Relaxed structures from a DFT study of the aqueous half-reaction [Au(OH)(H2O)3]²⁺ + 2 e⁻ ⇌ [Au(OH)(H2O)] + 2 H2O

They can include metastable forms and fragments. Learned potentials proposed many of the starting structures.

A dissolved species (1 Au, 7 H and 4 O atoms, charge +2, singlet), relaxed in B3LYP-D4 in a continuum of water:
12
pbc="F F F"
Au 0.086 0.072 -0.226
O 0.81 -1.102 -1.587
O -0.666 1.456 1.127
O 1.941 0.341 0.528
O -1.749 -0.131 -1.046
H 0.798 -2.001 -1.206
H -1.605 1.305 1.356
H -0.176 1.473 1.972
H 2.042 -0.073 1.411
H 2.608 -0.081 -0.055
H -1.703 -0.704 -1.842
H -2.385 -0.556 -0.432

A dissolved species (1 Au, 7 H and 4 O atoms, charge +2, singlet), relaxed in B3LYP-D4 in a continuum of water:
12
pbc="F F F"
Au 0.063 0.094 -0.229
O -0.643 1.256 1.34
O -1.81 -0.523 -0.658
O 0.756 -0.867 -1.763
O 1.926 0.79 0.131
H 0.875 -1.792 -1.473
H -1.834 -1.003 -1.514
H 2.233 0.589 1.04
H -1.62 1.298 1.372
H 2.569 0.373 -0.482
H -2.159 -1.14 0.02
H -0.355 0.924 2.214

A dissolved species (1 Au, 7 H and 4 O atoms, charge +2, singlet), relaxed in B3LYP-D4 in a continuum of water:
12
pbc="F F F"
Au -0.154 0.08 -0.191
O -1.758 1.166 -0.111
O 0.852 1.657 -0.953
O 1.557 -1.072 -0.419
O -1.195 -1.517 0.47
H -1.803 1.518 0.798
H 1.629 1.901 -0.407
H 0.275 2.449 -0.993
H 2.168 -0.989 0.341
H 1.357 -2.025 -0.507
H -0.808 -1.898 1.287
H -2.12 -1.27 0.684

A dissolved species with 12 outer waters (1 Au, 31 H and 16 O atoms, charge +2, singlet), relaxed in B3LYP-D4 in a continuum of water:
48
pbc="F F F"
Au 0.487 -0.42 -1.664
O 1.116 -2.294 -1.601
O -0.097 1.532 -1.721
O 2.385 0.255 -1.498
O -1.431 -1.034 -1.698
H 1.115 -2.48 -0.633
H -1.114 1.622 -1.875
H 0.12 1.919 -0.803
H 2.534 0.285 -0.478
H 3.02 -0.456 -1.864
H -1.468 -1.978 -2.082
H -1.687 -1.106 -0.686
O -1.174 -3.468 -2.543
H -0.22 -3.337 -2.33
H -1.215 -3.597 -3.503
O 0.802 -2.042 1.195
H 0.892 -2.698 1.903
H -0.155 -1.802 1.169
O -2.613 1.688 -2.144
H -2.832 0.741 -2.173
H -3.055 2.035 -1.322
O -1.805 1.377 1.728
H -1.836 1.485 2.691
H -0.93 1.748 1.437
O -3.639 2.665 0.152
H -3.046 2.219 0.805
H -4.534 2.363 0.369
O 0.529 2.255 0.691
H 1.251 1.624 0.926
H 0.87 3.167 0.87
O 2.383 0.241 1.057
H 3.207 0.218 1.606
H 1.877 -0.588 1.24
O -4.025 -2.492 1.671
H -3.968 -3.451 1.527
H -4.832 -2.224 1.203
O -1.817 -1.168 0.792
H -1.857 -0.253 1.178
H -2.623 -1.65 1.106
O 4.671 0.26 2.525
H 4.524 0.146 3.478
H 5.285 -0.453 2.287
O 3.684 -1.782 -2.423
H 2.873 -2.282 -2.168
H 4.39 -2.116 -1.846
O 1.489 4.754 1.196
H 1.509 5.325 0.412
H 0.959 5.248 1.843

A dissolved species (1 Au, 3 H and 2 O atoms, singlet), relaxed in B3LYP-D4 in a continuum of water:
6
pbc="F F F"
Au 0.255 0.461 -0.028
O 0.795 2.139 -0.961
O -0.256 -1.267 1.05
H 0.408 2.103 -1.849
H -1.216 -1.349 1.191
H 0.014 -2.087 0.597

A dissolved species with 12 outer waters (1 Au, 27 H and 14 O atoms, singlet), relaxed in B3LYP-D4 in a continuum of water:
42
pbc="F F F"
Au -0.675 -0.853 1.79
O -1.221 0.924 1.036
O 0.009 -2.671 2.515
H -2.199 0.971 0.94
H -0.717 -3.364 2.461
H 0.696 -2.979 1.855
O 0.134 0.908 -1.272
H 0.812 1.594 -1.07
H -0.428 0.897 -0.444
O 3.725 0.66 0.312
H 3.772 0.547 1.274
H 3.139 1.449 0.175
O -3.979 1.076 0.606
H -4.33 1.955 0.815
H -4.031 1.008 -0.381
O 2.868 5.057 -1.362
H 3.5 5.536 -0.802
H 2.149 5.691 -1.51
O 2.022 -1.151 -0.914
H 1.265 -0.539 -1.066
H 2.683 -0.58 -0.454
O 0.164 3.04 1.803
H 0.5 2.873 2.697
H -0.403 2.243 1.581
O 1.985 2.691 -0.211
H 2.283 3.552 -0.586
H 1.395 2.902 0.555
O -4.06 0.829 -2.123
H -4.175 -0.103 -2.365
H -3.189 1.092 -2.519
O -1.666 1.655 -3.146
H -0.96 1.383 -2.499
H -1.433 1.215 -3.977
O 1.613 -3.375 0.517
H 2.482 -3.784 0.648
H 1.771 -2.545 -0.02
O -1.823 -4.536 2.1
H -1.425 -4.801 1.231
H -1.736 -5.314 2.672
O -0.545 -4.918 -0.279
H 0.284 -4.423 -0.073
H -0.257 -5.813 -0.51
